Relaxed surfaces of CsK2NaGe2Si2 (Pnma)

Miller indices refer to the conventional cell with roughly a = 8.0 Å, b = 10.4 Å, c = 12.7 Å. A slab's termination, or an adsorbate's site, needn't be the most stable one. Unless it was free, the lattice is the bulk crystal's, which may come from another functional.

A (001) slab (4 Cs, 8 Ge, 8 K, 4 Na and 8 Si atoms), relaxed in r2SCAN:
32
Lattice="8.0391 0 0 0 10.4021 0 0 0 27.4075" pbc="T T F"
K 6.585 5.709 8.42
K 6.585 9.894 8.42
Cs 1.345 2.601 9.096
Ge 3.749 7.802 9.111
Ge 5.369 2.601 9.431
Si 1.619 6.613 9.596
Si 1.619 8.99 9.596
Na 3.985 5.224 10.554
Na 3.985 10.379 10.554
Si 6.438 1.417 11.361
Si 6.438 3.784 11.361
Ge 2.675 7.802 11.557
Ge 4.28 2.601 11.822
Cs 6.9 7.802 11.985
K 1.371 0.631 12.856
K 1.371 4.57 12.856
K 5.391 0.631 14.551
K 5.391 4.57 14.551
Cs 2.88 7.802 15.422
Ge 0.261 2.601 15.585
Ge 6.694 7.802 15.851
Si 2.419 1.417 16.046
Si 2.419 3.784 16.046
Na 8.005 5.224 16.853
Na 8.005 10.379 16.853
Si 5.638 6.613 17.811
Si 5.638 8.99 17.811
Ge 1.349 2.601 17.976
Cs 5.364 2.601 18.312
Ge 7.768 7.802 18.297
K 2.565 5.709 18.987
K 2.565 9.894 18.987

A (010) slab (4 Cs, 8 Ge, 8 K, 4 Na and 8 Si atoms), relaxed in r2SCAN with the first 10 atoms held:
32
Lattice="8.0391 0 0 0 12.7209 0 0 0 26.1364" pbc="T T F"
Si 2.406 0.808 11.974
Si 6.426 5.552 11.974
K 5.391 2.334 12.745
K 1.372 4.027 12.745
Na 0 0 13.391
Na 4.02 6.36 13.391
K 6.667 8.694 14.037
K 2.648 10.387 14.037
Si 1.613 7.169 14.809
Si 5.633 11.912 14.809
Na 4.837 7.079 8.119
Na 0.817 12.002 8.119
K 5.634 2.495 9.059
K 1.614 3.865 9.059
Si 2.729 0.725 9.633
Si 6.749 5.636 9.633
Ge 0.369 1.098 10.523
Ge 4.389 5.263 10.523
Ge 5.585 7.56 10.831
Ge 1.566 11.521 10.831
Cs 1.344 7.853 10.944
Cs 5.364 11.229 10.944
Ge 6.73 1.178 15.875
Ge 2.71 5.183 15.875
Ge 3.834 7.534 16.04
Ge 7.853 11.548 16.04
Cs 2.836 1.521 16.422
Cs 6.856 4.84 16.422
Si 1.739 7.01 17.213
Si 5.758 12.071 17.213
K 6.745 8.842 17.688
K 2.726 10.24 17.688

A (011) slab (8 Cs, 16 Ge, 16 K, 8 Na and 16 Si atoms), relaxed in r2SCAN:
64
Lattice="8.0391 0 0 0 16.4325 0 0 0 32.4853" pbc="T T F"
Na 7.434 3.904 7.641
Cs 1.11 14.254 9.338
Cs 2.925 6.217 9.377
Ge 6.62 5.935 9.515
Si 5.521 3.641 9.631
Si 6.302 11.997 9.604
Ge 5.329 14.236 9.66
K 2.782 1.828 10.354
K 1.259 10.449 10.439
Ge 7.857 3.863 10.621
Ge 4.218 12.231 10.915
K 5.532 9.078 11.068
K 6.591 0.652 11.2
Si 5.781 4.877 11.61
Si 6.435 13.206 11.706
Na 0.037 6.523 12.122
Na 4.05 14.79 12.318
Si 2.463 8.063 12.705
Si 1.633 16.406 12.883
K 2.721 4.354 13.218
K 1.368 12.667 13.337
Ge 0.284 9.146 13.357
Ge 3.81 1.055 13.5
K 5.385 11.245 14.212
K 6.763 3.045 14.326
Si 2.441 9.54 14.548
Si 1.658 1.461 14.73
Ge 1.369 7.287 14.84
Cs 5.278 7.12 15.041
Ge 2.726 15.65 15.006
Cs 6.858 15.338 15.085
Na 0.051 9.819 16.17
Na 4.07 1.719 16.316
Cs 1.259 4.418 17.445
Cs 2.839 12.632 17.4
Ge 6.745 12.321 17.48
Ge 5.389 4.251 17.645
Si 5.677 10.078 17.756
Si 6.461 1.998 17.937
K 2.744 8.493 18.159
K 1.365 0.293 18.273
Ge 7.829 10.483 18.985
Ge 4.303 2.392 19.128
K 5.388 15.303 19.148
K 6.741 7.184 19.267
Si 5.652 11.564 19.602
Si 6.482 3.475 19.781
Na 0.031 13.181 20.168
Na 4.057 5.015 20.363
Si 2.415 14.765 20.779
Si 1.761 6.661 20.875
K 2.571 10.887 21.285
K 1.513 2.46 21.417
Ge 0.199 15.74 21.571
Ge 3.838 7.675 21.864
K 5.279 1.089 22.047
K 6.801 9.71 22.132
Ge 1.31 13.734 22.826
Si 1.501 7.897 22.854
Si 2.283 15.974 22.881
Ge 2.6 5.603 22.97
Cs 6.944 5.321 23.109
Cs 5.13 13.716 23.147
Na 3.415 7.634 24.844

A (013) slab (12 Cs, 24 Ge, 24 K, 12 Na and 24 Si atoms), relaxed in r2SCAN with the first 58 atoms held:
96
Lattice="8.0391 0 0 0 33.6996 0 0 0 32.742" pbc="T T F"
Ge 2.717 4.406 12.488
K 6.667 13.527 12.491
K 5.391 30.377 12.491
Cs 6.845 4.29 12.772
Si 6.426 8.239 13.728
Si 5.633 25.089 13.728
K 5.391 0.297 13.966
K 6.667 17.147 13.966
Si 1.613 13.666 14.194
Ge 3.766 14.949 14.181
Si 2.406 30.515 14.194
Ge 0.253 31.799 14.181
Na 4.02 12.048 14.408
Na 0 28.898 14.408
Ge 4.273 9.147 14.635
Si 6.426 10.43 14.621
Ge 7.786 25.997 14.635
Si 5.633 27.28 14.621
K 1.372 6.949 14.849
K 2.648 23.799 14.849
Si 1.613 15.857 15.087
Si 2.406 32.706 15.087
Cs 2.825 2.956 16.043
Cs 1.194 19.806 16.043
Ge 6.737 2.84 16.328
K 1.372 10.569 16.325
Ge 5.322 19.69 16.328
K 2.648 27.419 16.325
Na 0 0.014 16.371
K 5.391 6.309 16.417
Ge 2.717 14.038 16.414
Na 4.02 16.864 16.371
K 6.667 23.159 16.417
Ge 1.302 30.888 16.414
Cs 6.845 13.922 16.699
Cs 5.214 30.772 16.699
Si 5.633 1.022 17.655
Si 6.426 17.872 17.655
K 5.391 9.93 17.893
K 6.667 26.78 17.893
Si 2.406 6.448 18.121
Ge 0.253 7.732 18.107
Si 1.613 23.298 18.121
Ge 3.766 24.581 18.107
Na 0 4.831 18.334
Na 4.02 21.68 18.334
Si 5.633 3.213 18.548
Si 6.426 20.063 18.548
Ge 7.786 1.93 18.561
Ge 4.273 18.78 18.561
K 1.372 16.581 18.776
K 2.648 33.431 18.776
Si 2.406 8.639 19.014
Si 1.613 25.489 19.014
Cs 2.825 12.589 19.97
K 2.648 3.352 20.251
Ge 6.737 12.473 20.254
K 1.372 20.202 20.251
Na 4.871 31.481 7.924
Cs 1.318 0.825 8.171
Ge 5.53 0.557 8.371
K 6.516 3.806 8.753
Si 6.716 32.467 9.754
Si 1.593 4.044 10.234
Ge 3.722 5.331 10.196
K 6.594 7.587 10.331
Ge 4.335 33.062 10.416
Na 3.926 2.376 10.537
Si 6.333 0.864 10.709
Si 1.604 6.235 11.131
K 1.351 30.996 11.108
Cs 1.324 10.217 12.149
Cs 2.873 26.843 12.2
Ge 5.342 10.072 12.4
Ge 6.738 26.893 12.394
K 1.295 0.927 12.464
Na 3.971 7.218 12.464
Ge 1.323 6.806 20.342
Na 7.99 9.66 20.278
K 5.314 15.952 20.278
Ge 2.718 23.686 20.348
Cs 6.893 23.735 20.542
Cs 5.343 6.662 20.593
Si 5.624 10.643 21.611
K 5.371 19.582 21.634
Si 2.313 16.015 22.033
Na 7.945 14.503 22.205
Ge 0.315 17.517 22.326
K 2.574 9.291 22.411
Ge 7.742 11.547 22.546
Si 5.613 12.834 22.508
Si 2.697 18.111 22.988
K 2.496 13.072 23.989
Ge 1.51 16.321 24.371
Cs 5.338 16.054 24.571
Na 0.852 19.098 24.818
